Relaxed point defects in LaPSrSe (P4/mmm)

Each is one defect in a periodic cell, named by the atoms that it adds and removes. Nearby atoms may have rearranged, and its site needn't be the most stable one. Unless it was free, the lattice is the bulk crystal's, which may come from another functional.

One Se vacancy (La12P12Se11Sr12, charge +2), relaxed in r2SCAN:
47
Lattice="-4.3352 -8.6703 -6.2129 4.3352 -8.6703 6.2129 -8.6703 4.3352 6.2129" pbc="T T T"
Sr -6.602 -6.403 -3.113
La -4.354 -12.956 -0.011
La -0.001 -12.988 0.004
P -2.205 -10.844 -0.041
La -8.66 -8.647 -0.022
La -0.012 -8.634 -0.002
P -6.464 -6.582 -0.048
P -2.209 -6.571 -0.041
P -10.863 -6.497 0.038
La -8.689 -4.291 0.013
La -4.348 -4.319 -0.004
P -6.502 -2.21 0.004
P -2.128 -2.177 0.029
La -4.333 -8.639 0.253
Se 0 -13.052 3.105
Se -4.356 -12.969 3.108
Sr -6.504 -10.828 3.107
Sr -2.154 -10.839 3.121
Sr 2.151 -10.84 3.086
Se -8.654 -8.695 3.098
Se 0.001 -8.667 3.102
Sr -10.744 -6.586 3.105
Sr -6.524 -6.5 3.116
Sr -2.154 -6.493 3.118
Sr 2.152 -6.489 3.086
Se -4.359 -4.363 3.09
Se -8.717 -4.33 3.102
Se -0.002 -4.28 3.102
Sr -6.499 -2.165 3.105
Sr -2.262 -2.248 3.09
Sr -10.749 -2.075 3.115
Se -8.641 0.029 3.114
Se -4.288 0.002 3.104
Se -4.333 -8.667 3.175
La -4.315 -8.617 6.246
La 0.005 -8.641 6.206
P -6.51 -6.549 6.208
P -2.155 -6.529 6.215
La -4.356 -4.314 6.172
P -6.498 -2.2 6.208
P -2.137 -2.165 6.168
La -8.65 0.049 6.209
P -6.54 -10.911 6.257
P 2.212 -6.574 6.253
Se -4.337 -4.333 9.246
Sr -2.142 -6.495 9.304
La -4.342 -4.307 12.171

One P vacancy (La12P11Se12Sr12, charge +3), loosely relaxed in r2SCAN:
47
Lattice="-4.3352 -8.6703 -6.2129 4.3352 -8.6703 6.2129 -8.6703 4.3352 6.2129" pbc="T T T"
Se -4.317 -8.652 -3.161
Sr -6.493 -6.506 -3.15
Sr -2.173 -6.502 -2.924
P -2.105 -15.183 -0.005
La -0.208 -12.809 -0.006
P -2.184 -10.805 -0.002
La -4.334 -8.661 -0.008
P -6.496 -6.538 -0.01
P -2.174 -6.496 0.025
P -10.841 -6.432 -0.005
La -8.463 -4.538 -0.005
La -4.327 -4.349 0.01
P -2.19 -2.19 -0.017
La -0.187 -0.19 -0.016
Sr -6.508 -10.839 2.915
Se -4.354 -12.976 3.144
Se 0.02 -13.029 3.056
Sr -2.171 -10.827 3.143
Se -8.647 -8.691 3.143
Se -4.359 -8.691 3.147
Se 0.004 -8.667 3.104
Sr -10.838 -6.487 3.067
Sr -6.503 -6.513 3.129
Sr -2.161 -6.497 3.092
Sr 2.175 -6.5 3.12
Se -8.691 -4.306 3.058
Se -4.342 -4.34 3.098
Se 0.005 -4.327 3.101
Sr -6.505 -2.161 3.08
Sr -2.178 -2.174 3.113
Se -8.693 -0.015 3.062
Se -4.333 0.005 3.096
P -2.245 -10.834 6.208
La -0.015 -8.668 6.207
La -4.125 -8.46 6.217
P -6.501 -6.574 6.199
P -2.142 -6.462 6.215
La -8.652 -4.293 6.233
La -4.362 -4.285 6.192
La -0.011 -4.325 6.188
P -6.505 -2.171 6.206
P -2.156 -2.167 6.178
La -8.637 -0.049 6.221
La -4.358 -0.046 6.182
Sr -6.515 -6.515 9.271
Sr -2.158 -6.489 9.347
Se -4.318 -4.321 9.351

One Sr vacancy (La12P12Se12Sr11, charge -2), relaxed in r2SCAN:
47
Lattice="-4.3352 -8.6703 -6.2129 4.3352 -8.6703 6.2129 -8.6703 4.3352 6.2129" pbc="T T T"
Sr -2.172 -10.782 -3.106
Se -4.353 -8.684 -3.113
Sr -6.447 -6.499 -3.102
La -4.292 -8.572 -0.056
La -0.056 -8.583 -0.066
La -4.314 -4.33 -0.065
La -0.046 -4.318 -0.062
La -4.334 -12.954 -0.008
P -2.158 -10.885 -0.007
La -8.68 -8.615 -0.001
P -6.5 -6.563 -0.012
P -6.491 -2.218 0.009
P -2.172 -2.219 -0.007
La 0.039 -17.253 0.054
La 0.031 -12.993 0.055
P -2.153 -6.54 0.132
La -8.72 -4.237 0.055
Se -4.327 -13.013 3.094
Se -0.021 -12.981 3.1
Sr -6.505 -10.834 3.074
Sr -2.167 -10.833 3.106
Se -8.683 -8.66 3.095
Se -4.338 -8.667 3.104
Se 0.014 -8.671 3.113
Sr -6.507 -6.499 3.102
Sr -2.171 -6.501 3.135
Sr 2.167 -6.497 3.105
Se -8.652 -4.354 3.104
Se -4.344 -4.322 3.111
Se 0.011 -4.329 3.106
Sr -6.561 -2.166 3.097
Sr -2.164 -2.164 3.094
Se -8.653 0.019 3.109
Se -4.335 0.004 3.106
P -6.501 -10.885 6.078
La -0.011 -8.639 6.209
P -6.489 -6.559 6.219
P -2.158 -6.555 6.225
P 2.165 -6.557 6.212
La -4.358 -4.296 6.209
P -6.497 -2.212 6.212
P -2.168 -2.231 6.199
P -6.493 2.123 6.219
La -4.38 -8.669 6.263
Sr -6.503 -6.553 9.316
Sr -2.176 -6.498 9.329
Se -4.353 -4.335 9.314

One La vacancy (La11P12Se12Sr12, charge -3), relaxed in r2SCAN:
47
Lattice="-4.3352 -8.6703 -6.2129 4.3352 -8.6703 6.2129 -8.6703 4.3352 6.2129" pbc="T T T"
Sr -6.477 -6.542 -3.16
Se -4.334 -8.671 -2.994
La -4.327 -12.998 -0.007
P -2.142 -10.828 0.005
La -4.335 -8.659 -0.027
P -6.5 -6.505 0.004
P -2.129 -6.525 0
La -8.787 -4.338 -0.009
La -4.37 -4.342 -0.015
La -0.024 -4.235 -0.007
P -2.315 -2.327 -0.022
Sr -2.137 -2.142 3.044
Se -4.332 -13.005 3.127
Se -0.008 -13.018 3.072
Sr -2.163 -10.84 3.103
Se -8.677 -8.681 3.12
Se -4.332 -8.671 3.104
Se 0.005 -8.671 3.105
Sr -10.865 -6.472 3.056
Sr -6.511 -6.514 3.105
Sr -2.158 -6.496 3.095
Se -8.672 -4.338 3.093
Se -4.339 -4.341 3.093
Se 0.009 -4.329 3.076
Sr -10.862 -2.192 3.064
Sr -6.503 -2.169 3.095
Se -8.662 0.006 3.124
Se -4.335 -0.004 3.069
Sr -6.533 -10.871 3.153
P -2.17 -10.844 6.205
P -6.346 -10.685 6.219
La -8.648 -8.776 6.203
La -4.299 -8.662 6.212
La 0.114 -8.675 6.206
P -6.534 -6.485 6.2
P -2.161 -6.511 6.196
P 2.02 -6.362 6.203
La -8.673 -4.34 6.205
La -4.331 -4.347 6.221
P -6.524 -2.19 6.193
P -2.163 -2.169 6.206
La -4.345 -0.011 6.203
P -6.355 2.02 6.21
Se -4.336 -4.341 9.189
Sr -6.478 -6.486 9.348
Sr -2.191 -6.469 9.36
Sr -6.473 -2.202 9.356

One interstitial P atom (La12P13Se12Sr12, charge +1), loosely relaxed in r2SCAN:
49
Lattice="-4.3352 -8.6703 -6.2129 4.3352 -8.6703 6.2129 -8.6703 4.3352 6.2129" pbc="T T T"
Sr -2.172 -10.813 -3.084
Se -4.358 -8.679 -3.099
Sr -6.489 -6.479 -3.062
Sr -2.217 -6.485 -3.04
La -4.333 -12.98 0.009
P -6.458 -10.806 0.013
P -2.217 -10.663 0.022
La -4.361 -8.672 0.03
P -10.777 -6.54 -0.014
P -6.521 -6.419 -0.005
P -2.181 -6.438 0.024
La -8.652 -4.417 0.007
La -4.353 -4.383 0.016
P -2.236 -2.205 0.014
P -2.012 -15.027 0.085
La -0.007 -12.593 0.057
La 0.006 -0.422 0.064
Se -8.657 -8.496 2.98
Se -4.356 -12.983 3.118
Se -0.025 -12.952 3.126
Sr -6.599 -10.827 3.116
Sr -2.205 -10.789 3.142
Sr 2.174 -10.842 3.126
Se -4.381 -8.657 3.139
Se 0.034 -8.643 3.124
Sr -2.16 -6.503 3.125
Sr -6.493 -6.44 3.108
Se 0.039 -4.361 3.123
Se -8.697 -4.292 3.099
Se -4.319 -4.321 3.097
Sr -6.5 -2.165 3.115
Sr -2.157 -2.2 3.136
Se -8.684 -0.023 3.099
Se -4.296 -0.016 3.077
P -8.673 -10.818 5.373
P -2.228 -10.765 6.225
La -0.03 -8.774 6.223
La -4.325 -8.641 6.22
P -2.107 -6.474 6.203
P -6.458 -6.356 6.207
La -4.292 -4.363 6.209
La -8.656 -4.27 6.23
P -6.483 -2.11 6.21
La -8.646 -0.116 6.223
La -4.308 -0.051 6.203
P -6.681 -10.737 6.325
Se -4.305 -4.496 9.199
Sr -2.131 -6.551 9.306
Sr -6.38 -2.161 9.318

One interstitial P atom (La12P13Se12Sr12, charge -1), loosely relaxed in r2SCAN:
49
Lattice="-4.3352 -8.6703 -6.2129 4.3352 -8.6703 6.2129 -8.6703 4.3352 6.2129" pbc="T T T"
Sr -2.166 -10.8 -3.091
Se -4.359 -8.674 -3.084
Sr -6.502 -6.476 -3.097
Sr -2.202 -6.48 -3.074
P -2.183 -15.152 0.042
La -4.326 -12.97 0.018
P -6.486 -10.839 0.014
P -2.233 -10.712 0.019
La -8.648 -8.668 -0.004
La -4.363 -8.634 0.034
La 0.008 -8.582 0.019
P -2.173 -6.487 0.01
P -6.5 -6.45 -0.017
La 0.011 -4.4 0.018
La -8.693 -4.34 -0.001
La -4.362 -4.321 0.013
P -2.211 -2.261 0.011
La -0.006 -12.611 0.069
La 0.003 -0.357 0.071
Se -8.66 -8.491 2.99
Se -4.355 -12.972 3.116
Se -0.029 -12.961 3.118
Sr -6.615 -10.826 3.146
Sr -2.202 -10.779 3.148
Sr 2.169 -10.843 3.121
Se -4.381 -8.651 3.129
Se 0.035 -8.642 3.108
Sr -2.155 -6.497 3.124
Sr -6.495 -6.434 3.097
Se -8.685 -4.288 3.107
Se -4.321 -4.321 3.097
Se 0.046 -4.344 3.12
Sr -6.495 -2.153 3.112
Sr -2.165 -2.199 3.138
Se -8.675 -0.01 3.113
Se -4.299 -0.008 3.085
P -8.656 -10.821 5.491
P -2.188 -10.804 6.222
La 0.013 -8.691 6.212
La -4.34 -8.619 6.225
P -2.134 -6.522 6.196
P -6.456 -6.387 6.199
La -4.297 -4.328 6.212
P -6.491 -2.158 6.214
P -6.456 2.079 6.195
P -6.486 -10.819 6.278
Se -4.312 -4.488 9.205
Sr -2.133 -6.538 9.296
Sr -6.369 -2.16 9.352

One interstitial Sr atom (La12P12Se12Sr13, charge +2), loosely relaxed in r2SCAN:
49
Lattice="-4.3352 -8.6703 -6.2129 4.3352 -8.6703 6.2129 -8.6703 4.3352 6.2129" pbc="T T T"
Sr -6.478 -6.516 -3.155
Se -4.375 -8.692 -3.021
Sr -2.158 -6.276 -2.88
Sr -2.146 -11.127 -2.831
La -8.245 -4.302 -0.228
La -8.641 -8.675 -0.018
La 0.018 -8.625 0.045
P -6.443 -6.539 -0.025
La -4.263 -4.293 0.034
P -6.439 -2.182 -0.012
P -2.181 -2.186 -0.031
P -2.161 -10.908 0.071
La -4.303 -8.654 0.061
P -2.156 -6.535 0.065
Sr -10.85 -4.443 1.45
Se -4.287 -13.005 3.069
Se -0.027 -12.982 3.127
Sr -6.485 -10.863 3.098
Sr -2.134 -10.791 3.096
Sr 2.133 -10.831 3.059
Se -8.619 -8.727 3.117
Se -4.341 -8.686 3.125
Se 0.003 -8.641 3.117
Sr -6.487 -6.523 3.108
Sr -2.204 -6.509 3.139
Se -0.061 -4.356 3.117
Se -4.354 -4.327 3.09
Sr -2.198 -2.167 3.099
Sr -6.487 -2.125 3.112
Se -8.65 0.05 3.113
Se -4.319 0.024 3.09
Se -8.617 -4.334 3.161
La 3.923 -8.584 5.938
P -6.501 -10.81 6.162
La -8.642 -8.638 6.248
La -4.368 -8.605 6.222
La -0.101 -8.603 6.212
P -6.516 -6.545 6.203
P -2.202 -6.532 6.232
P 2.087 -6.503 6.161
La -4.36 -4.285 6.161
La -0.067 -4.291 6.218
P -6.517 -2.216 6.19
P -2.175 -2.204 6.211
La -8.644 0.042 6.231
P -6.469 1.955 6.154
Se -4.37 -4.326 9.247
Sr -6.539 -2.14 9.236
Sr -2.16 -6.485 9.325

Se in place of one P atom (La12P11Se13Sr12, charge +1), relaxed in r2SCAN:
48
Lattice="-4.3352 -8.6703 -6.2129 4.3352 -8.6703 6.2129 -8.6703 4.3352 6.2129" pbc="T T T"
Se -4.327 -8.664 -3.125
Sr -6.501 -6.503 -3.12
Sr -2.163 -6.501 -3.053
La -4.341 -12.972 -0.011
La -0.069 -12.902 -0.008
P -2.177 -10.864 -0.003
La -8.668 -8.654 -0.012
La -4.324 -8.639 -0.005
P -6.507 -6.541 -0.003
P -2.176 -6.543 0.005
La -8.576 -4.391 -0.003
La -4.315 -4.305 0.001
P -6.522 -2.213 -0.002
P -2.17 -2.203 -0.007
La -0.076 -0.057 -0.009
Sr -6.5 -10.832 3.045
Se -4.336 -12.995 3.117
Se 0.008 -13.01 3.089
Sr -2.164 -10.83 3.113
Se -8.662 -8.673 3.115
Se -4.336 -8.671 3.116
Se 0.004 -8.666 3.103
Sr -10.836 -6.5 3.091
Sr -6.498 -6.5 3.113
Sr -2.162 -6.494 3.101
Se -8.672 -4.328 3.089
Se -4.331 -4.334 3.102
Se 0.005 -4.33 3.104
Sr -6.495 -2.166 3.102
Sr -2.168 -2.168 3.104
Se -8.671 -0.003 3.09
Se -4.33 0.002 3.103
Se -6.505 -10.874 6.21
La -4.262 -8.566 6.214
La 0.002 -8.637 6.208
P -6.506 -6.559 6.209
P -2.163 -6.528 6.214
P 2.182 -6.545 6.209
La -8.656 -4.291 6.215
La -4.336 -4.288 6.203
P -6.507 -2.204 6.21
P -2.169 -2.203 6.201
La -8.648 0.017 6.211
P -6.507 2.142 6.209
Sr -6.502 -6.5 9.304
Sr -2.161 -6.5 9.323
Se -4.326 -4.328 9.329
Sr -6.502 -2.164 9.313

Se in place of one Sr atom (La12P12Se13Sr11, charge -2), loosely relaxed in r2SCAN:
48
Lattice="-4.3352 -8.6703 -6.2129 4.3352 -8.6703 6.2129 -8.6703 4.3352 6.2129" pbc="T T T"
Se -4.4 -8.778 -3.218
Sr -6.415 -6.499 -3.143
Se -2.636 -6.168 -1.608
P -2.165 -10.847 -0.087
La -4.248 -8.558 -0.148
La -4.325 -4.332 -0.083
La -4.3 -12.959 -0.031
P -6.517 -6.528 -0.041
La -8.719 -4.281 0.023
P -2.181 -2.197 -0.043
P -1.947 -6.677 0.469
Se -0.136 -12.863 2.939
Sr -6.493 -10.835 3.037
Se -8.679 -8.674 3.043
Sr -10.837 -6.466 3.048
Se -8.576 0.045 3.048
Se -4.308 -13.007 3.067
Sr -2.206 -10.775 3.05
Se 0.028 -8.679 3.089
Se -4.352 -8.643 3.059
Sr -6.504 -6.515 3.054
Se -8.634 -4.362 3.071
Se -4.347 -4.344 3.091
Se 0.012 -4.34 3.075
Sr -6.536 -2.17 3.064
Sr -2.181 -2.2 3.055
Se -4.315 0.005 3.067
Sr -2.168 -6.502 3.289
P -6.506 -10.869 6.046
La -8.595 -4.4 6.116
La -8.72 -0.029 6.098
La -8.63 -12.965 6.215
P -2.175 -10.859 6.173
La -8.639 -8.702 6.2
La -4.368 -8.711 6.239
La 0.02 -8.663 6.188
P -6.47 -6.544 6.186
P 2.165 -6.538 6.161
La -4.313 -4.312 6.191
P -6.481 -2.197 6.164
P -2.145 -2.188 6.161
La -4.328 0.023 6.165
P -6.514 2.113 6.176
P -2.147 -6.516 6.253
Sr -6.496 -6.586 9.29
Sr -2.145 -6.483 9.31
Se -4.351 -4.341 9.277
Sr -6.505 -2.169 9.27

Se in place of one La atom (La11P12Se13Sr12, charge -1), loosely relaxed in r2SCAN:
48
Lattice="-4.3352 -8.6703 -6.2129 4.3352 -8.6703 6.2129 -8.6703 4.3352 6.2129" pbc="T T T"
Sr -2.206 -10.821 -3.155
Sr -6.459 -6.57 -3.082
Sr -2.218 -6.554 -3.056
Se -4.334 -8.703 -2.905
P -2.097 -15.075 0.038
La -4.331 -12.96 -0.002
P -2.163 -10.854 0.025
La -4.355 -8.672 0.038
La 0.002 -8.601 0.009
P -2.153 -6.565 0.028
P -6.54 -6.549 0.018
La -8.718 -4.421 0.002
La -4.374 -4.371 -0.012
La -0.012 -4.217 0.001
P -2.353 -2.332 -0.012
P -6.581 -2.234 0.005
Se -4.337 -13.041 3.116
Se -0.013 -13.025 3.074
Sr -2.183 -10.857 3.131
Sr 2.187 -10.851 3.137
Se -8.67 -8.671 3.109
Se 0.023 -8.69 3.123
Sr -6.505 -6.518 3.1
Sr -2.149 -6.53 3.105
Se -8.684 -4.355 3.105
Se -4.324 -4.36 3.066
Se 0.041 -4.387 3.106
Sr -6.516 -2.195 3.097
Sr -2.112 -2.172 3.052
Se -8.682 -0.037 3.114
Se -4.317 -0.047 3.081
Sr -6.594 -10.926 3.152
Se -4.356 -8.708 3.155
Se -8.645 -11.818 5.911
La -4.338 -4.305 6.138
La 0.053 -8.747 6.221
La -4.306 -8.609 6.225
La -8.664 -8.504 6.194
P -2.106 -6.614 6.186
P -6.487 -6.53 6.189
P -2.098 -2.27 6.217
P -6.507 -2.219 6.195
La -4.319 -0.044 6.206
P -6.333 1.983 6.2
P -6.563 -10.772 6.281
Se -4.32 -4.472 9.02
Sr -2.17 -6.532 9.335
Sr -6.397 -2.25 9.338

Se in place of one La atom (La11P12Se13Sr12, charge -3), relaxed in r2SCAN:
48
Lattice="-4.3352 -8.6703 -6.2129 4.3352 -8.6703 6.2129 -8.6703 4.3352 6.2129" pbc="T T T"
Sr -6.426 -6.595 -3.225
Sr -2.241 -6.569 -3.184
Se -4.332 -8.753 -2.904
La -4.346 -12.986 0
P -2.166 -10.846 0.018
La -4.339 -8.686 0.018
La -0.01 -8.655 -0.002
P -6.493 -6.551 -0.009
P -2.133 -6.551 -0.005
La -8.708 -4.418 -0.018
La -4.358 -4.363 -0.025
La -0.012 -4.266 -0.003
P -2.291 -2.366 -0.012
P -6.516 -2.229 -0.001
Sr -10.866 -6.506 3.039
Sr -2.131 -2.191 3.039
Se -4.323 -13.048 3.119
Se -0.013 -13.009 3.08
Sr -2.183 -10.859 3.12
Se -8.666 -8.675 3.108
Se -4.348 -8.699 3.129
Se 0.009 -8.706 3.093
Sr -6.505 -6.526 3.094
Sr -2.147 -6.531 3.098
Se -8.68 -4.364 3.1
Se -4.333 -4.371 3.079
Se 0.028 -4.376 3.087
Sr -6.511 -2.197 3.1
Se -8.678 -0.04 3.126
Se -4.321 -0.049 3.083
Sr -6.583 -10.928 3.205
Sr 2.198 -10.849 3.159
Se -8.628 -11.443 6.207
P -6.196 -10.742 6.227
La 0.015 -8.742 6.21
La -8.663 -8.612 6.201
La -4.308 -8.636 6.223
P -2.137 -6.58 6.189
P -6.508 -6.495 6.192
P 1.857 -6.466 6.193
La -4.331 -4.36 6.195
P -6.518 -2.227 6.2
P -2.167 -2.226 6.226
La -4.339 -0.05 6.2
P -6.351 1.982 6.202
Se -4.324 -4.434 9.119
Sr -2.175 -6.528 9.354
Sr -6.421 -2.252 9.398

P in place of one Se atom (La12P13Se11Sr12, charge -1), relaxed in r2SCAN:
48
Lattice="-4.3352 -8.6703 -6.2129 4.3352 -8.6703 6.2129 -8.6703 4.3352 6.2129" pbc="T T T"
La -4.336 -8.628 -6.072
Sr -2.216 -10.793 -3.112
P -4.335 -8.666 -3.11
Sr -6.46 -6.54 -3.108
Sr -2.211 -6.54 -3.112
La -4.344 -8.622 -0.149
La -4.34 -12.969 -0.004
La -0.004 -12.961 -0.004
P -2.154 -10.904 0.008
La -8.674 -8.62 0.001
La -0.007 -8.625 -0.009
P -6.52 -6.536 0.008
P -2.147 -6.54 0.005
La -8.679 -4.298 -0.009
La -4.34 -4.291 -0.01
La -0.01 -4.295 0.001
P -6.503 -2.22 0
P -2.18 -2.233 -0.009
Se -4.328 -13.011 3.102
Se -0.001 -12.979 3.103
Sr -6.505 -10.836 3.105
Sr -2.177 -10.83 3.096
Se -8.678 -8.657 3.106
Se -4.335 -8.67 3.096
Se -0.001 -8.667 3.103
Sr -6.493 -6.506 3.094
Sr -2.176 -6.505 3.096
Se 0 -4.355 3.104
Se -8.65 -4.336 3.104
Se -4.324 -4.323 3.103
Sr -6.503 -2.165 3.105
Sr -2.126 -2.124 3.107
Se -8.68 -0.006 3.103
Se -4.355 0.005 3.102
P -6.483 -10.879 6.205
La -4.352 -8.636 6.197
La -0.001 -8.621 6.213
P -6.498 -6.55 6.21
P -2.172 -6.564 6.211
P 2.155 -6.541 6.203
La -4.331 -4.286 6.218
P -6.501 -2.222 6.212
P -2.173 -2.234 6.219
P -6.491 2.094 6.201
Sr -6.498 -6.495 9.323
Sr -2.177 -6.495 9.325
Se -4.334 -4.331 9.323
Sr -6.497 -2.169 9.325

P in place of one Sr atom (La12P13Se12Sr11, charge +1), loosely relaxed in r2SCAN:
48
Lattice="-4.3352 -8.6703 -6.2129 4.3352 -8.6703 6.2129 -8.6703 4.3352 6.2129" pbc="T T T"
Sr -2.165 -10.852 -3.096
Sr -6.483 -6.464 -3.095
Se -4.139 -8.494 -3.047
P -2.209 -6.819 -2.352
P -2.173 -6.602 -0.297
La -4.444 -4.221 -0.066
La -4.317 -13.004 -0.014
P -2.175 -10.856 0
La -4.434 -8.746 -0.004
La -8.68 -8.629 -0.013
P -10.826 -6.502 0.002
P -6.498 -6.521 0.02
La -8.736 -4.249 -0.018
P -6.515 -2.177 0
P -2.154 -2.203 0.014
Se -4.326 -4.335 3.048
Se -0.023 -4.349 3.046
Se -4.339 -13.004 3.084
Se 0.027 -13.028 3.123
Sr 2.175 -10.875 3.12
Sr -6.512 -10.832 3.075
Sr -2.165 -10.845 3.098
Se -0.009 -8.658 3.069
Se -8.668 -8.65 3.093
Se -4.334 -8.644 3.066
Sr -6.524 -6.476 3.101
Sr -2.15 -2.153 3.083
Sr -6.517 -2.139 3.112
Se -8.674 -0.016 3.11
Se -4.304 0.011 3.094
Sr -2.18 -6.511 3.158
Se -8.839 -4.191 3.151
P -6.501 -10.861 6.122
La -8.577 0.121 6.131
La -8.622 -12.911 6.175
La -8.639 -8.706 6.247
La 0.016 -8.636 6.202
P -6.502 -6.517 6.2
P -2.168 -6.53 6.194
P 2.166 -6.532 6.21
La -8.577 -4.432 6.2
La -4.319 -4.319 6.193
P -6.522 -2.205 6.204
P -2.165 -2.18 6.175
La -4.368 -8.683 6.25
Sr -2.171 -6.503 9.297
Se -4.343 -4.342 9.287
Sr -6.492 -2.16 9.298

P in place of one Sr atom (La12P13Se12Sr11, charge -1, atomic moments summing to 0.9 μB), loosely relaxed in r2SCAN:
48
Lattice="-4.3352 -8.6703 -6.2129 4.3352 -8.6703 6.2129 -8.6703 4.3352 6.2129" pbc="T T T"
Se -4.419 -8.765 -3.204
Sr -6.44 -6.502 -3.14
P -2.503 -6.597 -1.66
P -2.153 -10.82 -0.053
La -4.36 -8.671 -0.119
La -4.364 -4.312 -0.119
P -2.158 -2.207 -0.061
La -4.321 -12.995 -0.021
La -8.659 -8.648 -0.037
P -6.477 -6.517 -0.048
La -8.721 -4.264 0.02
P -2.021 -6.47 0.344
Se -0.062 -12.925 3.026
Sr -6.495 -10.831 3.043
Sr -2.193 -2.208 3.041
Se -4.314 -13.005 3.071
Sr -2.185 -10.803 3.062
Se -8.682 -8.666 3.059
Se -4.33 -8.651 3.061
Se 0.012 -8.666 3.07
Sr -6.498 -6.515 3.055
Sr -10.831 -6.448 3.072
Se -8.629 -4.36 3.069
Se -4.346 -4.35 3.063
Se 0.016 -4.333 3.075
Sr -6.543 -2.166 3.07
Se -8.633 0.03 3.087
Se -4.328 0.001 3.07
Sr -2.166 -6.505 3.259
P -6.493 -10.845 6.057
La -8.627 -4.377 6.11
La -8.615 0.085 6.126
La -8.646 -12.939 6.218
P -2.142 -10.847 6.179
La -8.643 -8.703 6.218
La -4.392 -8.716 6.244
La 0.008 -8.662 6.187
P -6.485 -6.507 6.179
P -2.148 -6.515 6.236
P 2.18 -6.512 6.168
La -4.343 -4.324 6.184
P -6.487 -2.177 6.171
P -2.152 -2.18 6.155
P -6.474 2.16 6.184
Sr -6.498 -6.547 9.282
Sr -2.154 -6.486 9.299
Se -4.344 -4.331 9.276
Sr -6.505 -2.164 9.272

P in place of one Sr atom (La12P13Se12Sr11, charge -3), loosely relaxed in r2SCAN:
48
Lattice="-4.3352 -8.6703 -6.2129 4.3352 -8.6703 6.2129 -8.6703 4.3352 6.2129" pbc="T T T"
Se -4.423 -8.792 -3.249
Sr -6.398 -6.501 -3.135
P -2.631 -6.403 -1.46
La -4.21 -8.553 -0.161
P -2.167 -10.826 -0.085
P -6.536 -6.513 -0.052
La -4.228 -4.433 -0.119
P -2.173 -2.162 -0.064
La -4.307 -12.973 -0.025
La -8.676 -4.316 0.008
P -1.95 -6.537 0.545
Se -0.109 -12.882 2.954
Sr -6.492 -10.836 3.025
Se -8.681 -8.672 3.041
Sr -10.831 -6.443 3.044
Se -8.608 -4.364 3.03
Sr -6.523 -2.176 3.048
Sr -2.192 -2.213 3.048
Se -8.584 0.029 3.048
Se -4.308 -13.012 3.061
Sr -2.195 -10.786 3.053
Se 0.035 -8.69 3.102
Se -4.352 -8.648 3.075
Sr -6.501 -6.514 3.053
Se -4.349 -4.358 3.099
Se 0.025 -4.323 3.099
Se -4.317 0.008 3.064
Sr -2.158 -6.513 3.315
P -6.515 -10.844 6.026
La -8.712 -4.312 6.094
La -8.734 -0.039 6.095
La -8.627 -12.986 6.208
P -2.181 -10.826 6.159
La -8.632 -8.702 6.211
La -4.383 -8.738 6.24
La 0.019 -8.699 6.184
P -6.495 -6.486 6.173
P 2.159 -6.504 6.157
La -4.34 -4.323 6.179
P -6.491 -2.164 6.156
P -2.163 -2.157 6.152
La -4.315 0.006 6.163
P -6.508 2.149 6.172
P -2.148 -6.487 6.273
Sr -6.496 -6.586 9.269
Sr -2.153 -6.485 9.312
Se -4.355 -4.335 9.269
Sr -6.515 -2.165 9.262

P in place of one Sr atom (La12P13Se12Sr11, charge -2, atomic moments summing to 0.5 μB), loosely relaxed in r2SCAN:
48
Lattice="-4.3352 -8.6703 -6.2129 4.3352 -8.6703 6.2129 -8.6703 4.3352 6.2129" pbc="T T T"
Se -4.375 -8.762 -3.21
Sr -6.407 -6.499 -3.124
P -2.703 -6.344 -1.549
P -2.161 -10.829 -0.073
La -4.281 -8.586 -0.133
La -4.356 -4.351 -0.128
P -2.178 -2.175 -0.055
La -4.303 -12.98 -0.026
P -6.554 -6.495 -0.031
La -8.712 -4.305 0.025
P -1.937 -6.602 0.383
Se -0.112 -12.871 2.984
Sr -6.493 -10.837 3.037
Sr -2.206 -10.779 3.047
Sr -2.174 -2.194 3.049
Se -4.309 -13.011 3.068
Se -8.678 -8.673 3.055
Se 0.031 -8.683 3.085
Se -4.354 -8.64 3.072
Sr -10.83 -6.464 3.059
Sr -6.51 -6.506 3.059
Se -4.331 -4.357 3.058
Se -8.642 -4.346 3.085
Se 0.012 -4.338 3.067
Sr -6.527 -2.173 3.07
Se -8.592 0.024 3.057
Se -4.311 0.005 3.064
Sr -2.155 -6.519 3.261
P -6.515 -10.844 6.046
La -8.608 -4.397 6.131
La -8.68 -0.013 6.094
La -8.631 -12.978 6.214
P -2.169 -10.838 6.171
La -8.632 -8.72 6.211
La -4.377 -8.732 6.241
La 0.025 -8.677 6.191
P -6.474 -6.508 6.182
P -2.143 -6.492 6.237
P 2.17 -6.507 6.169
La -4.319 -4.33 6.181
P -6.465 -2.173 6.165
P -2.148 -2.155 6.155
La -4.322 0.006 6.171
P -6.509 2.14 6.175
Sr -6.487 -6.579 9.284
Sr -2.147 -6.49 9.299
Se -4.347 -4.341 9.272
Sr -6.503 -2.167 9.27
